Relaxed surfaces of CoVO4 (Cmcm)

Miller indices refer to the conventional cell with roughly a = 5.5 Å, b = 8.1 Å, c = 5.8 Å. A slab's termination, or an adsorbate's site, needn't be the most stable one. Unless it was free, the lattice is the bulk crystal's, which may come from another functional.

A (011) slab (8 Co, 32 O and 8 V atoms, net moment 8 μB), relaxed in r2SCAN+U:
48
Lattice="5.4507 0 0 0 9.9625 0 0 0 23.9296" pbc="T T F"
O 0.045 1.626 7.161
O 0.015 6.418 7.33
O 4.144 8.946 7.358
O 1.426 8.991 7.385
V 0.026 8.094 7.895
Co 2.719 9.704 8.405
Co 5.441 5.106 8.52
V 5.429 1.762 8.737
O 5.408 3.414 9.155
O 3.89 0.971 9.339
O 1.413 0.969 9.459
O 5.445 8.069 9.574
O 2.688 3.31 9.708
O 1.262 5.747 9.738
O 4.166 5.746 9.73
O 2.737 8.262 9.727
V 2.713 4.847 10.292
Co 2.69 1.661 10.677
Co 5.442 6.694 10.841
V 2.728 8.409 11.357
O 2.722 0.068 11.679
O 3.963 2.362 11.95
O 2.718 4.753 11.933
O 1.461 2.366 11.968
O 5.435 5.203 11.982
O 1.254 7.58 11.974
O 4.197 7.588 11.996
O 5.446 9.882 12.27
V 5.435 1.539 12.591
Co 2.715 3.255 13.089
Co 0.024 8.285 13.269
V 5.442 5.11 13.623
O 5.428 1.674 14.221
O 1.413 4.187 14.168
O 4.013 4.198 14.183
O 0.027 6.644 14.228
O 2.718 1.899 14.377
O 1.305 8.966 14.497
O 4.272 8.972 14.608
O 2.766 6.516 14.958
V 2.741 8.204 15.247
Co 2.712 4.801 15.393
Co 0 0.241 15.548
V 2.69 1.864 16.056
O 1.289 0.961 16.563
O 4.023 1.009 16.588
O 2.696 3.533 16.623
O 2.683 8.43 16.809

A (011) slab with H added as an adsorbate (8 Co, 1 H, 32 O and 8 V atoms, net moment 13 μB), relaxed in r2SCAN+U with the first 16 atoms held:
49
Lattice="5.4507 0 0 0 9.9625 0 0 0 23.9296" pbc="T T F"
O 5.441 1.402 5.769
O 0 6.468 6.01
O 1.389 8.993 6.146
O 4.043 8.984 6.147
V 5.444 8.137 6.644
Co 2.718 9.778 7.138
Co 5.443 5.169 7.2
V 5.444 1.698 7.313
O 5.448 3.411 7.47
O 1.483 0.961 8.054
O 3.958 0.959 8.055
O 5.443 8.042 8.307
O 2.717 3.318 8.436
O 1.271 5.753 8.533
O 4.163 5.757 8.529
O 2.715 8.274 8.507
V 2.716 4.863 9.052
Co 2.734 1.681 9.411
Co 5.438 6.68 9.597
V 2.682 8.43 10.117
O 2.714 0.106 10.397
O 4.17 7.562 10.648
O 1.494 2.37 10.714
O 4.002 2.386 10.749
O 2.703 4.766 10.692
O 5.407 5.183 10.748
O 1.212 7.585 10.763
O 5.427 9.876 10.983
V 0.032 1.527 11.366
Co 2.732 3.318 11.87
Co 5.314 8.273 11.948
V 5.389 5.11 12.388
O 1.43 4.317 12.931
O 3.706 8.816 12.875
O 0.168 1.585 12.987
O 3.926 4.316 13.001
O 5.285 6.662 12.964
O 2.877 1.982 13.175
O 0.963 8.759 13.477
H 0.679 7.964 13.963
Co 2.616 5.014 14.323
V 3.031 8.581 14.381
Co 0.186 0.331 14.582
O 2.619 6.815 14.577
V 2.932 1.914 14.838
O 2.146 0.288 15.122
O 4.363 8.807 15.316
O 4.481 1.687 15.375
O 2.439 3.547 15.375

A (011) slab with H added as an adsorbate (8 Co, 1 H, 32 O and 8 V atoms, net moment 13 μB), relaxed in r2SCAN+U with the first 16 atoms held:
49
Lattice="5.4507 0 0 0 9.9625 0 0 0 23.9296" pbc="T T F"
O 5.441 1.402 5.769
O 0 6.468 6.01
O 1.389 8.993 6.146
O 4.043 8.984 6.147
V 5.444 8.137 6.644
Co 2.718 9.778 7.138
Co 5.443 5.169 7.2
V 5.444 1.698 7.313
O 5.448 3.411 7.47
O 1.483 0.961 8.054
O 3.958 0.959 8.055
O 5.443 8.042 8.307
O 2.717 3.318 8.436
O 1.271 5.753 8.533
O 4.163 5.757 8.529
O 2.715 8.274 8.507
V 2.718 4.859 9.052
Co 2.718 1.672 9.397
Co 5.441 6.691 9.612
V 2.72 8.427 10.116
O 2.719 0.101 10.405
O 1.472 2.367 10.694
O 3.963 2.367 10.696
O 2.722 4.739 10.693
O 5.443 5.198 10.741
O 1.246 7.585 10.737
O 4.192 7.59 10.746
O 5.449 9.887 11.007
V 5.442 1.55 11.33
Co 2.72 3.265 11.85
Co 0.006 8.294 12.005
V 5.45 5.107 12.38
O 5.43 1.726 12.945
O 1.454 4.231 12.919
O 4 4.227 12.921
O 0.009 6.647 12.979
O 1.297 8.978 13.244
O 2.711 1.956 13.264
O 4.217 8.999 13.287
V 2.754 8.35 14.028
O 2.755 6.604 14.095
Co 2.725 4.88 14.212
Co 0.087 0.246 14.288
V 2.703 1.998 14.934
O 1.349 1.234 15.484
O 2.704 3.636 15.509
O 2.728 8.859 15.531
O 4.225 1.183 15.563
H 4.798 1.643 16.189
